Relaxed point defects in Ta4NbC5 (P-3m1)

Each is one defect in a periodic cell, named by the atoms that it adds and removes. Nearby atoms may have rearranged, and its site needn't be the most stable one. Unless it was free, the lattice is the bulk crystal's, which may come from another functional.

One interstitial H atom (C40HNb8Ta32), relaxed in r2SCAN with the lattice free:
81
Lattice="3.1488 5.4539 0 0 -10.9077 0 0 21.8155 -25.9764" pbc="T T T"
C 0.001 12.736 -24.754
C 1.565 15.446 -24.754
C 1.585 20.9 -24.754
C 0.001 18.179 -24.745
Nb 0.001 9.074 -23.359
H 0.001 10.907 -23.371
Nb 1.588 11.823 -23.359
Nb 0.001 14.543 -23.359
Nb 1.562 17.277 -23.359
C 0.001 12.736 -21.98
C 1.565 15.446 -21.98
C 0.001 18.179 -21.99
C 1.585 20.9 -21.98
Ta 0.001 10.907 -20.684
Ta 1.574 13.635 -20.721
Ta 0.001 16.359 -20.721
Ta 1.577 19.088 -20.721
C 0.001 9.086 -19.444
C 1.578 11.817 -19.444
C 0.001 14.543 -19.448
C 1.573 17.271 -19.444
Ta 0.001 7.271 -18.147
Ta 1.574 9.998 -18.134
Ta 0.001 12.724 -18.133
Ta 1.576 15.452 -18.133
C 0.001 5.454 -16.847
C 1.575 8.18 -16.847
C 0.001 10.907 -16.846
C 1.576 13.633 -16.847
Ta 0.001 3.635 -15.56
Ta 1.576 6.361 -15.565
Ta 0.001 9.09 -15.565
Ta 1.574 11.815 -15.565
C 0.001 1.817 -14.279
C 1.575 4.544 -14.279
C 0.001 7.271 -14.278
C 1.575 9.998 -14.279
Ta 0.001 5.452 -12.994
Ta 1.576 8.18 -12.994
Ta 0.001 10.907 -12.994
Ta 1.575 13.634 -12.994
C 0.001 3.635 -11.699
C 1.575 6.362 -11.698
C 0.001 9.089 -11.698
C 1.575 11.816 -11.698
Ta 0.001 1.818 -10.402
Ta 1.575 4.544 -10.402
Ta 0.001 7.271 -10.401
Ta 1.576 9.998 -10.402
C 0.001 -0.001 -9.129
C 1.576 2.726 -9.129
C 0.001 5.453 -9.129
C 1.575 8.18 -9.129
Ta 0.001 -1.819 -7.854
Ta 1.575 0.908 -7.854
Ta 0.001 3.635 -7.856
Ta 1.575 6.362 -7.854
C 0.001 -3.637 -6.534
C 1.575 -0.91 -6.532
C 0.001 1.817 -6.532
C 1.576 4.544 -6.532
Ta 0.001 -5.456 -5.245
Ta 1.576 -2.727 -5.245
Ta 0.001 -0.001 -5.244
Ta 1.574 2.727 -5.245
C 0.001 -7.273 -4.004
C 1.574 -4.545 -4.004
C 0.001 -1.82 -4.004
C 1.576 0.909 -4.004
Nb 1.578 -0.912 -2.654
Nb 0.001 1.82 -2.654
Nb 1.573 4.542 -2.654
Nb 0.001 -3.637 -2.646
C 0.001 -7.273 -1.279
C 1.573 -4.545 -1.285
C 0.001 -1.821 -1.285
C 1.577 0.909 -1.285
Ta 0.001 -0.001 -0.075
Ta 0.001 -5.458 -0.033
Ta 1.578 -2.726 -0.033
Ta 1.573 2.728 -0.033
